Tetragonal Li4SrS2Br2 from first principles

This crystal was derived from Li4SrSe2Br2 (P4/mmm; itself a randomly generated crystal) by replacing Se by S.

VASP relaxed the cell in PBE, with PBE PAW potentials (Li_sv, S, Br, Sr_sv), a 520 eV cutoff, Gaussian smearing of 0.02 eV. That geometry also served for the hybrid HSE06@PBE (GPAW). A copy was also relaxed with the machine-learned potential SevenNet-0+D3(BJ) and PBE+D3(BJ) (GPAW).

Computing times, on virtual CPUs of a shared server
Method | k-points | One run
PBE (VASP) | 6×6×3 | not given
HSE06@PBE (GPAW) | 3×3×1 | 26 s on 2 CPUs
SevenNet-0+D3(BJ) | n/a | under 1 s on 1 CPU
One run is the wall time to compute the 9-atom cell from scratch, at fixed geometry with those k-points, plus any analysis of its bands, orbitals and charges, which differs between methods.

The formation energy's elemental references include the Br2 molecule and the S8 molecule.

{"space_group": "P4/mmm (No. 123)", "abc_angstrom": [4.457, 4.457, 10.821], "angles": [90, 90, 90], "sites": [["Li", "4i", 0, 0.5, 0.1622], ["S", "2h", 0.5, 0.5, 0.2334], ["Br", "1a", 0, 0, 0], ["Br", "1b", 0, 0, 0.5], ["Sr", "1d", 0.5, 0.5, 0.5]]}

Sr has 4 Br at 3.15 and 2 S at 2.89 Å; Li has 2 Br at 2.84 and 2 S at 2.36 Å.

At 0 K, PBE finds no imaginary vibration at the zone centre.

Property | Method and value
Band gap (eV) | PBE gives 2.66, HSE06@PBE gives 3.83, PBE+D3(BJ) gives 2.63
Formation energy (eV/atom) | PBE gives −1.550, SevenNet-0+D3(BJ) gives −1.658
Volume per atom (Å³) | PBE gives 23.89, SevenNet-0+D3(BJ) gives 22.17, PBE+D3(BJ) gives 22.67
Mean static permittivity | PBE gives 10.1
Bulk modulus (GPa) | PBE gives 28, SevenNet-0+D3(BJ) gives 30
Harmonic-mean electron mass (m_e) | PBE gives 0.655

In PBE the gap is direct; the valence edge is mainly S p; the conduction edge is mainly Sr d.